Relaxed structures: Pmmn Ag3Sn(100) on Fm-3m Al(111)

4 cells of Ag3Sn(100) on 19 of Al(111), with [01-2] along [2-53]; the film is strained by +2.8% and +1.8% in the plane and −2.1% along its normal. The learned potential PET-MAD placed the film on the substrate, for up to three pairs of terminations. DFT then relaxed up to 6 Å on each side of the interface, with the rest of the substrate held and the rest of the film rigid, and the same atoms of each slab alone.

The interface (60 Ag, 114 Al and 20 Sn atoms), relaxed in r2SCAN+rVV10:
194
Lattice="-1.4063 -12.1793 0 9.8444 -7.3076 0 0 0 38.4" pbc="T T F"
Al 5.624 -16.248 7.483
Al 8.436 -16.248 7.483
Al 1.405 -13.812 7.483
Al 4.217 -13.812 7.483
Al 7.03 -13.812 7.483
Al -0.002 -11.376 7.483
Al 2.811 -11.376 7.483
Al 5.624 -11.376 7.483
Al 8.436 -11.376 7.483
Al 1.405 -8.941 7.483
Al 4.217 -8.941 7.483
Al 7.03 -8.941 7.483
Al -0.002 -6.505 7.483
Al 2.811 -6.505 7.483
Al 5.624 -6.505 7.483
Al 8.436 -6.505 7.483
Al 1.405 -4.069 7.483
Al 4.217 -4.069 7.483
Al -0.002 -1.633 7.483
Al 8.44 -17.867 9.802
Al 4.221 -15.431 9.802
Al 7.033 -15.431 9.802
Al 0.002 -12.995 9.802
Al 2.814 -12.995 9.802
Al 5.627 -12.995 9.802
Al 8.44 -12.995 9.802
Al 1.408 -10.559 9.802
Al 4.221 -10.559 9.802
Al 7.033 -10.559 9.802
Al 0.002 -8.124 9.802
Al 2.814 -8.124 9.802
Al 5.627 -8.124 9.802
Al 8.44 -8.124 9.802
Al 1.408 -5.688 9.802
Al 4.221 -5.688 9.802
Al 7.033 -5.688 9.802
Al 0.002 -3.252 9.802
Al 2.814 -3.252 9.802
Al 7.032 -17.051 12.098
Al 2.813 -14.615 12.098
Al 5.625 -14.615 12.098
Al 8.438 -14.615 12.098
Al 1.406 -12.179 12.098
Al 4.219 -12.179 12.098
Al 7.032 -12.179 12.098
Al 0 -9.744 12.098
Al 2.813 -9.743 12.098
Al 5.625 -9.743 12.098
Al 8.438 -9.743 12.098
Al 1.406 -7.308 12.098
Al 4.219 -7.308 12.098
Al 7.032 -7.308 12.098
Al 0 -4.872 12.098
Al 2.813 -4.872 12.098
Al 5.625 -4.872 12.098
Al 1.406 -2.436 12.098
Al 0 0 12.098
Al 5.625 -16.239 14.394
Al 8.438 -16.239 14.394
Al 1.406 -13.803 14.394
Al 4.219 -13.803 14.394
Al 7.032 -13.803 14.394
Al 0 -11.367 14.394
Al 2.813 -11.367 14.394
Al 5.625 -11.367 14.394
Al 8.438 -11.367 14.394
Al 1.406 -8.931 14.394
Al 4.219 -8.931 14.394
Al 7.032 -8.931 14.394
Al 0 -6.496 14.394
Al 2.813 -6.496 14.394
Al 5.625 -6.496 14.394
Al 8.438 -6.496 14.394
Al 1.406 -4.06 14.394
Al 4.219 -4.06 14.394
Al 0 -1.624 14.394
Al 8.425 -17.877 16.722
Al 4.191 -15.439 16.698
Al 7.017 -15.434 16.666
Al -0.01 -12.984 16.691
Al 2.801 -13.012 16.698
Al 5.608 -12.997 16.702
Al 8.427 -12.989 16.701
Al 1.37 -10.574 16.692
Al 4.209 -10.58 16.678
Al 7.01 -10.57 16.719
Al -0.008 -8.132 16.698
Al 2.794 -8.122 16.687
Al 5.615 -8.133 16.683
Al 8.417 -8.123 16.691
Al 1.396 -5.709 16.725
Al 4.194 -5.698 16.72
Al 7.013 -5.696 16.682
Al -0.029 -3.261 16.675
Al 2.814 -3.272 16.686
Al 6.973 -17.055 18.933
Al 5.626 -14.618 18.935
Al 2.765 -9.752 18.859
Al 1.397 -2.449 18.856
Al 8.43 -14.638 18.973
Al 1.377 -12.187 19.046
Al 5.579 -9.812 19.002
Al 8.417 -9.681 19.009
Al 4.22 -7.36 18.998
Al 5.576 -4.861 18.994
Al -0.059 -4.83 18.995
Al 8.427 -19.47 19.051
Al 2.797 -14.647 19.107
Al 4.17 -12.224 19.055
Al 7.01 -12.171 19.068
Al -0.055 -9.727 19.129
Al 1.395 -7.295 19.102
Al 6.991 -7.327 19.052
Al 2.757 -4.909 19.123
Ag 5.491 -11.635 21.334
Ag 0.097 -11.357 21.334
Ag 8.323 -10.902 21.348
Ag 2.628 -13.056 21.352
Ag 5.709 -8.666 21.379
Ag 0.438 -8.255 21.415
Ag 8.535 -7.752 21.362
Ag 3.193 -6.938 21.387
Ag 0.92 -5.272 21.402
Ag 3.728 -3.925 21.409
Ag 7.643 -16.878 21.464
Ag 4.925 -14.858 21.458
Sn 7.669 -13.78 21.514
Sn 6.24 -5.766 21.537
Sn 1.147 -2.156 21.548
Sn 2.993 -10.059 21.552
Ag -0.229 -6.582 23.744
Ag 6.742 -15.226 23.787
Sn 4.356 -13.245 23.782
Ag 7.157 -12.049 23.773
Ag 1.824 -11.535 23.752
Ag 4.774 -10.178 23.775
Sn -0.53 -9.663 23.804
Sn 7.525 -9.079 23.755
Ag 2.235 -8.375 23.763
Ag 4.982 -7.221 23.769
Ag 7.934 -6 23.801
Sn 2.598 -5.355 23.795
Ag 5.404 -4.143 23.798
Ag 0.088 -3.652 23.779
Ag 3.005 -2.293 23.751
Ag 0.476 -0.483 23.767
Ag 7.501 -16.757 26.109
Ag 5.036 -14.933 26.11
Sn 7.874 -13.69 26.109
Ag 2.579 -13.103 26.109
Ag 5.431 -11.85 26.11
Ag 0.113 -11.279 26.11
Ag 8.2 -10.67 26.11
Sn 2.952 -10.036 26.109
Ag 5.744 -8.841 26.109
Ag 0.509 -8.196 26.11
Ag 8.595 -7.587 26.11
Ag 3.278 -7.017 26.11
Sn 6.116 -5.774 26.109
Ag 0.821 -5.187 26.109
Ag 3.673 -3.933 26.11
Sn 1.194 -2.12 26.109
Ag 6.825 -15.099 28.438
Ag 1.903 -11.445 28.438
Ag 4.659 -10.225 28.449
Ag 5.067 -7.183 28.438
Ag -0.263 -6.571 28.449
Ag 7.823 -5.962 28.449
Ag 0.145 -3.529 28.438
Ag 2.901 -2.308 28.449
Sn 4.333 -13.313 28.453
Ag 7.206 -12.111 28.454
Sn -0.589 -9.659 28.453
Sn 7.497 -9.05 28.453
Ag 2.284 -8.457 28.454
Sn 2.575 -5.396 28.453
Ag 5.448 -4.194 28.454
Ag 0.525 -0.54 28.454
Ag 7.476 -16.727 30.727
Ag 5.084 -14.945 30.73
Ag 2.554 -13.073 30.727
Ag 5.446 -11.82 30.729
Ag 0.162 -11.291 30.73
Ag 8.248 -10.682 30.73
Ag 5.718 -8.81 30.727
Ag 0.524 -8.166 30.729
Ag 8.61 -7.557 30.729
Ag 3.326 -7.029 30.73
Ag 0.796 -5.156 30.727
Ag 3.688 -3.903 30.729
Sn 7.89 -13.669 30.988
Sn 2.968 -10.015 30.988
Sn 6.133 -5.753 30.988
Sn 1.21 -2.099 30.988

The strained slab of Pmmn Ag3Sn(100) alone (60 Ag and 20 Sn atoms), relaxed in r2SCAN+rVV10:
80
Lattice="-1.4063 -12.1793 0 9.8444 -7.3076 0 0 0 23.04" pbc="T T F"
Sn 7.864 -13.728 6.745
Sn 2.942 -10.074 6.745
Sn 6.107 -5.809 6.747
Sn 1.186 -2.157 6.747
Ag 7.464 -16.757 6.892
Ag 5.065 -14.963 6.893
Ag 2.545 -13.102 6.892
Ag 5.464 -11.814 6.896
Ag 0.143 -11.313 6.894
Ag 8.229 -10.703 6.895
Ag 5.703 -8.841 6.893
Ag 0.54 -8.161 6.896
Ag 8.629 -7.548 6.897
Ag 3.304 -7.05 6.895
Ag 0.781 -5.189 6.894
Ag 3.708 -3.892 6.896
Ag 6.817 -15.116 9.202
Sn 4.342 -13.303 9.176
Ag 7.2 -12.105 9.192
Ag 1.895 -11.461 9.203
Ag 4.677 -10.223 9.195
Sn -0.581 -9.65 9.175
Sn 7.505 -9.04 9.174
Ag 2.277 -8.451 9.193
Ag 5.059 -7.198 9.203
Ag -0.244 -6.57 9.197
Ag 7.842 -5.959 9.196
Sn 2.584 -5.385 9.173
Ag 5.442 -4.187 9.192
Ag 0.137 -3.545 9.203
Ag 2.92 -2.303 9.196
Ag 0.518 -0.534 9.192
Ag 7.501 -16.769 11.52
Ag 5.035 -14.945 11.521
Sn 7.873 -13.702 11.52
Ag 2.578 -13.115 11.52
Ag 5.43 -11.861 11.521
Ag 0.112 -11.291 11.521
Ag 8.199 -10.682 11.521
Sn 2.951 -10.048 11.52
Ag 5.743 -8.852 11.52
Ag 0.508 -8.207 11.521
Ag 8.594 -7.598 11.521
Ag 3.277 -7.028 11.521
Sn 6.115 -5.785 11.52
Ag 0.82 -5.199 11.52
Ag 3.672 -3.945 11.521
Sn 1.193 -2.131 11.52
Ag 6.824 -15.111 13.849
Ag 1.902 -11.457 13.849
Ag 5.066 -7.194 13.849
Ag 0.144 -3.541 13.849
Sn 4.332 -13.324 13.864
Ag 7.205 -12.122 13.866
Ag 4.658 -10.237 13.86
Sn -0.59 -9.671 13.864
Sn 7.497 -9.062 13.864
Ag 2.283 -8.469 13.866
Ag -0.264 -6.583 13.86
Ag 7.822 -5.974 13.86
Sn 2.574 -5.408 13.864
Ag 5.447 -4.206 13.866
Ag 2.9 -2.32 13.86
Ag 0.525 -0.552 13.866
Ag 7.475 -16.738 16.138
Ag 5.083 -14.957 16.141
Ag 2.553 -13.085 16.138
Ag 5.445 -11.831 16.14
Ag 0.161 -11.303 16.141
Ag 8.247 -10.694 16.141
Ag 5.717 -8.822 16.138
Ag 0.523 -8.178 16.14
Ag 8.609 -7.569 16.14
Ag 3.325 -7.04 16.141
Ag 0.795 -5.168 16.138
Ag 3.687 -3.915 16.14
Sn 7.89 -13.681 16.399
Sn 2.967 -10.027 16.399
Sn 6.132 -5.764 16.399
Sn 1.21 -2.111 16.399
